Relaxed structures: CuSn with Co on 2 of 10 Cu sites and Zn on 2 of 10 Sn sites

The cell and atoms relaxed within their starting symmetry. The learned potential PET-MAD chose the sites of any additives.

The crystal (Co2Cu8Sn8Zn2), relaxed in r2SCAN:
{"group": "P-1", "cell": {"a": 6.438, "b": 6.927, "c": 8.537, "alpha": 66.61, "beta": 88.73, "gamma": 89.62}, "sites": [["Co", "2i", 0.0933, 0.2976, 0.4045], ["Cu", "1a", 0, 0, 0], ["Cu", "1e", 0.5, 0.5, 0], ["Cu", "2i", 0.2112, 0.5991, 0.7993], ["Cu", "2i", 0.318, 0.9053, 0.1799], ["Cu", "2i", 0.3992, 0.1954, 0.612], ["Sn", "2i", 0.0412, 0.9863, 0.6936], ["Sn", "2i", 0.1423, 0.6049, 0.1091], ["Sn", "2i", 0.2447, 0.5822, 0.4943], ["Sn", "2i", 0.434, 0.1878, 0.3011], ["Zn", "2i", 0.3413, 0.2229, 0.9005]]}
